Relaxed crystal structures

LaIr2Si2N (I4/mmm), relaxed in r2SCAN:
{"group": "I4/mmm", "cell": {"a": 4.061, "c": 11.643}, "sites": [["La", "2a", 0, 0, 0], ["Ir", "4d", 0, 0.5, 0.25], ["Si", "4e", 0, 0, 0.3531], ["N", "2b", 0, 0, 0.5]]}

LaIrSi2 (Cmcm), relaxed in r2SCAN:
{"group": "Cmcm", "cell": {"a": 4.343, "b": 16.912, "c": 4.239}, "sites": [["La", "4c", 0, 0.106, 0.25], ["Ir", "4c", 0, 0.3201, 0.25], ["Si", "4c", 0, 0.4602, 0.25], ["Si", "4c", 0, 0.7504, 0.25]]}
